Relaxed surfaces of SrSnGeO5 (C2/c)

Miller indices refer to the conventional cell with roughly a = 6.9 Å, b = 9.3 Å, c = 7.3 Å, beta = 113.8°. A slab's termination, or an adsorbate's site, needn't be the most stable one. Unless it was free, the lattice is the bulk crystal's, which may come from another functional.

A (100) slab (8 Ge, 40 O, 8 Sn and 8 Sr atoms), relaxed in r2SCAN:
64
Lattice="7.3195 0 0 0 9.3219 0 0 0 27.2675" pbc="T T F"
O 4.509 3.906 7.876
O 0.85 5.416 7.876
O 6.906 2.043 8.3
O 3.246 7.279 8.3
O 1.946 0.661 8.484
O 5.606 8.661 8.484
Sr 2.032 3.258 8.582
Sr 5.692 6.064 8.582
Ge 5.458 2.899 8.893
Ge 1.798 6.423 8.893
Sn 0.041 0.199 9.001
Sn 3.701 9.123 9.001
O 4.305 1.695 9.563
O 0.646 7.627 9.563
O 6.168 4.017 10.078
O 2.508 5.304 10.078
O 7.056 0.642 10.948
O 3.396 8.679 10.948
O 1.748 2.722 11.273
O 5.408 6.6 11.273
Sn 2.255 4.638 12.002
Sn 5.915 4.684 12.002
Sr 4.141 1.53 12.088
Ge 0.494 1.791 12.079
O 4.094 3.936 12.107
O 0.434 5.386 12.107
Ge 4.154 7.531 12.079
Sr 0.481 7.792 12.088
O 6.488 2.753 12.706
O 2.828 6.569 12.706
O 1.261 0.712 13.241
O 4.921 8.61 13.241
O 1.945 3.949 14.026
O 5.605 5.373 14.026
O 4.038 1.908 14.562
O 0.378 7.414 14.562
O 6.432 0.725 15.16
Ge 2.712 2.87 15.188
Sr 6.385 3.131 15.18
Sr 2.725 6.191 15.18
Ge 6.372 6.452 15.188
O 2.772 8.597 15.16
Sn 0.951 0.023 15.265
Sn 4.611 9.299 15.265
O 1.458 1.939 15.994
O 5.118 7.383 15.994
O 3.47 4.019 16.32
O 7.13 5.303 16.32
O 4.358 0.644 17.189
O 0.698 8.678 17.189
O 6.221 2.966 17.705
O 2.561 6.356 17.705
Sn 3.166 4.462 18.267
Sn 6.825 4.86 18.267
Ge 5.068 1.762 18.375
Ge 1.408 7.56 18.375
Sr 1.174 1.403 18.685
Sr 4.834 7.919 18.685
O 1.26 4 18.783
O 4.92 5.321 18.783
O 3.62 2.618 18.968
O 7.28 6.704 18.968
O 6.017 0.755 19.392
O 2.357 8.566 19.392
